Relaxed crystal structures

Ca3Y2Sb4 (I4/mmm), relaxed in r2SCAN:
{"group": "I4/mmm", "cell": {"a": 4.452, "c": 31.051}, "sites": [["Ca", "2a", 0, 0, 0], ["Ca", "4e", 0, 0, 0.3972], ["Y", "4e", 0, 0, 0.1981], ["Sb", "4e", 0, 0, 0.0947], ["Sb", "4e", 0, 0, 0.2978]]}

Ca3Y2Sb4 (R3), relaxed in r2SCAN:
{"group": "R3", "cell": {"a": 13.135, "c": 16.409}, "sites": [["Ca", "3a", 0, 0, 0.32], ["Ca", "3a", 0, 0, 0.5726], ["Ca", "3a", 0, 0, 0.8225], ["Ca", "9b", 0.1188, 0.7383, 0.3102], ["Y", "9b", 0.1321, 0.7272, 0.8022], ["Y", "9b", 0.6199, 0.7405, 0.5606], ["Ca", "9b", 0.616, 0.736, 0.058], ["Sb", "9b", 0.1722, 0.9584, 0.2097], ["Sb", "9b", 0.1676, 0.9511, 0.7108], ["Sb", "9b", 0.1674, 0.2141, 0.9496], ["Sb", "9b", 0.17, 0.2127, 0.4606]]}

Ca3Y2Sb4 (P41212), relaxed in r2SCAN:
{"group": "P4_12_12", "cell": {"a": 8.465, "c": 15.039}, "sites": [["Ca", "4a", 0.3513, 0.3513, 0], ["Ca", "8b", 0.3172, -0.0393, 0.4759], ["Y", "8b", 0.2101, 0.0023, 0.8688], ["Sb", "8b", 0.294, 0.005, 0.0729], ["Sb", "8b", 0.6877, 0.4001, 0.0927]]}

Ca3Y2Sb4 (P21/c), relaxed in r2SCAN:
{"group": "P2_1/c", "cell": {"a": 8.932, "b": 8.406, "c": 8.36, "beta": 120.81}, "sites": [["Ca", "2a", 0, 0, 0], ["Ca", "4e", 0.2884, 0.8329, 0.8331], ["Y", "4e", 0.2569, 0.3546, -0.0114], ["Sb", "4e", 1.0016, 0.3494, 0.1493], ["Sb", "4e", 0.41, 0.0395, 0.2259]]}

Ca3Y2Sb4 (Pnma), relaxed in r2SCAN:
{"group": "Pnma", "cell": {"a": 8.358, "b": 15.343, "c": 8.409}, "sites": [["Ca", "4c", 0.2718, 0.25, -0.0041], ["Ca", "8d", 0.9463, 0.1079, 0.835], ["Y", "8d", 0.1191, 0.1201, 0.3548], ["Sb", "4c", 0.4222, 0.25, 0.3479], ["Sb", "4c", 0.1278, 0.25, 0.6492], ["Sb", "8d", 0.2738, 0.0452, 0.0397]]}

Ca3Y2Sb4 (P41), relaxed in r2SCAN:
{"group": "P4_1", "cell": {"a": 8.5, "c": 14.971}, "sites": [["Y", "4a", 0.3485, 0.8494, 0], ["Ca", "4a", 0.3097, 0.4511, 0.4839], ["Ca", "4a", 0.9633, 0.8224, 0.52], ["Y", "4a", 0.2077, 0.4992, 0.8694], ["Ca", "4a", 0.0006, 0.7077, 0.1337], ["Sb", "4a", 0.3032, 0.5055, 0.0753], ["Sb", "4a", 0.0087, 0.794, 0.9246], ["Sb", "4a", 0.6733, 0.8908, 0.0955], ["Sb", "4a", 0.3829, 0.1789, 0.9097]]}

Ca3Y2Sb4 (P21), relaxed in r2SCAN:
{"group": "P2_1", "cell": {"a": 8.915, "b": 8.359, "c": 8.344, "beta": 119.61}, "sites": [["Y", "2a", 0.002, 0, 0.7522], ["Ca", "2a", 0.2838, 0.8427, 0.5559], ["Ca", "2a", 0.7177, 0.1636, 0.9293], ["Y", "2a", 0.2615, 0.3531, 0.7355], ["Ca", "2a", 0.7307, 0.6528, 0.7645], ["Sb", "2a", 0.0017, 0.3503, 0.8995], ["Sb", "2a", 1.0039, 0.6535, 0.5989], ["Sb", "2a", 0.4028, 0.0183, 0.9522], ["Sb", "2a", 0.6057, 0.9825, 0.5312]]}

Ca3Y2Sb4 (P212121), relaxed in r2SCAN:
{"group": "P2_12_12_1", "cell": {"a": 8.344, "b": 15.502, "c": 8.358}, "sites": [["Y", "4a", 0.262, 0.2491, 0.2484], ["Ca", "4a", 0.9189, 0.1091, 0.0929], ["Ca", "4a", 0.933, 0.3902, 0.0872], ["Y", "4a", 0.1098, 0.1187, 0.6026], ["Ca", "4a", 0.1053, 0.3858, 0.5978], ["Sb", "4a", 0.4139, 0.2502, 0.5989], ["Sb", "4a", 0.1124, 0.247, 0.9017], ["Sb", "4a", 0.2537, 0.0486, 0.2679], ["Sb", "4a", 0.2724, 0.447, 0.2671]]}

Ca3Y2Sb4 (Cmcm), relaxed in r2SCAN:
{"group": "Cmcm", "cell": {"a": 15.719, "b": 9.056, "c": 7.761}, "sites": [["Ca", "8e", 0.3352, 0, 0], ["Ca", "4c", 0, 0.2579, 0.25], ["Y", "8g", 0.1242, 0.8813, 0.25], ["Sb", "4c", 0, 0.6034, 0.25], ["Sb", "8g", 0.2935, 0.6991, 0.25], ["Sb", "4a", 0, 0, 0]]}

Ca3Y2Sb4 (P-1), relaxed in r2SCAN:
{"group": "P-1", "cell": {"a": 8.898, "b": 8.369, "c": 8.343, "alpha": 89.8, "beta": 119.42, "gamma": 90.11}, "sites": [["Y", "1a", 0, 0, 0], ["Y", "1g", 0, 0.5, 0.5], ["Ca", "2i", 0.2791, 0.8434, 0.8098], ["Ca", "2i", 0.2853, 0.6644, 0.3133], ["Y", "2i", 0.2641, 0.3498, 0.9846], ["Ca", "2i", 0.2673, 0.1492, 0.4861], ["Sb", "2i", -0.0015, 0.3511, 0.1483], ["Sb", "2i", 1.0002, 0.1544, 0.6526], ["Sb", "2i", 0.3957, 0.022, 0.2034], ["Sb", "2i", 0.4007, 0.4872, 0.7161]]}

Ca3Y2Sb4 (P21/c), relaxed in r2SCAN:
{"group": "P2_1/c", "cell": {"a": 8.346, "b": 8.362, "c": 15.513, "beta": 91.69}, "sites": [["Y", "2a", 0, 0, 0], ["Y", "2d", 0.5, 0.5, 0], ["Ca", "4e", 0.6643, 0.8425, 0.1405], ["Ca", "4e", 0.1791, 0.6637, 0.1426], ["Y", "4e", 0.8555, 0.3536, 0.1316], ["Ca", "4e", 0.35, 0.1529, 0.1339], ["Sb", "4e", 0.148, 0.3492, 0.9977], ["Sb", "4e", 0.6538, 0.1528, 0.0011], ["Sb", "4e", 0.002, 0.0186, 0.2007], ["Sb", "4e", 0.5209, 0.4824, 0.1979]]}

Ca3Y2Sb4 (C2221), relaxed in r2SCAN:
{"group": "C222_1", "cell": {"a": 12.043, "b": 11.995, "c": 14.98}, "sites": [["Y", "4a", 0.3518, 0, 0], ["Y", "4b", 0, 0.8458, 0.25], ["Ca", "8c", 0.1368, 0.8207, 0.482], ["Ca", "8c", 0.6799, 0.1363, 0.732], ["Y", "8c", 0.1045, 0.8955, 0.8685], ["Ca", "8c", 0.6041, 0.1029, 0.117], ["Sb", "8c", 0.1517, 0.8571, 0.0747], ["Sb", "8c", 0.6488, 0.1532, 0.3259], ["Sb", "8c", 0.5295, 0.8512, 0.0947], ["Sb", "8c", 0.6406, 0.5328, 0.3411]]}

Ca3Y2Sb4 (Pc), relaxed in r2SCAN:
{"group": "Pc", "cell": {"a": 8.91, "b": 8.372, "c": 8.338, "beta": 119.5}, "sites": [["Y", "2a", 0, 0.7468, 0], ["Ca", "2a", 0.2873, 0.5889, 0.8164], ["Ca", "2a", 0.7222, 0.9101, 0.1921], ["Y", "2a", 0.2672, 0.1014, 0.9873], ["Ca", "2a", 0.7358, 0.4006, 0.0159], ["Sb", "2a", 0.0068, 0.0964, 0.154], ["Sb", "2a", 0.0093, 0.3994, 0.854], ["Sb", "2a", 0.3975, 0.7739, 0.2112], ["Sb", "2a", 0.601, 0.739, 0.7911]]}

Ca3Y2Sb4 (P21/c), relaxed in r2SCAN:
{"group": "P2_1/c", "cell": {"a": 17.802, "b": 8.363, "c": 8.344, "beta": 119.26}, "sites": [["Y", "4e", 0.7479, -0.0019, 0.0078], ["Ca", "4e", 0.8938, 0.8377, 0.8271], ["Ca", "4e", 0.6123, 0.1556, 0.2077], ["Y", "4e", 0.8815, 0.3545, 0.9948], ["Ca", "4e", 0.6134, 0.6558, 0.0261], ["Sb", "4e", 0.7553, 0.3481, 0.1669], ["Sb", "4e", 0.7554, 0.6516, 0.8656], ["Sb", "4e", 0.9511, 0.0307, 0.2213], ["Sb", "4e", 0.553, 1.0002, 0.8046]]}

Ca3Y2Sb4 (Cc), relaxed in r2SCAN:
{"group": "Cc", "cell": {"a": 15.524, "b": 8.349, "c": 8.358, "beta": 90.04}, "sites": [["Y", "4a", 0, 0.7514, 0], ["Y", "4a", 0.136, 0.5968, 0.3503], ["Ca", "4a", 0.1404, 0.9143, 0.66], ["Ca", "4a", 0.8649, 0.5968, 0.3475], ["Ca", "4a", 0.8652, 0.9128, 0.6567], ["Sb", "4a", 0.0037, 0.8985, 0.351], ["Sb", "4a", 0.0047, 0.5968, 0.6526], ["Sb", "4a", 0.198, 0.7343, 0.0045], ["Sb", "4a", 0.8007, 0.7461, 0.9953]]}

Ca3Y2Sb4 (Pna21), relaxed in r2SCAN:
{"group": "Pna2_1", "cell": {"a": 8.341, "b": 8.367, "c": 15.513}, "sites": [["Y", "4a", 0.2607, 0.9983, 0.25], ["Y", "4a", 0.1093, 0.3509, 0.1158], ["Ca", "4a", 0.9277, 0.8396, 0.107], ["Ca", "4a", 0.9218, 0.8403, 0.3875], ["Ca", "4a", 0.1053, 0.3496, 0.3832], ["Sb", "4a", 0.4128, 0.3487, 0.2451], ["Sb", "4a", 0.1113, 0.6512, 0.2465], ["Sb", "4a", 0.2653, 0.0229, 0.0513], ["Sb", "4a", 0.2594, 0.0104, 0.4493]]}
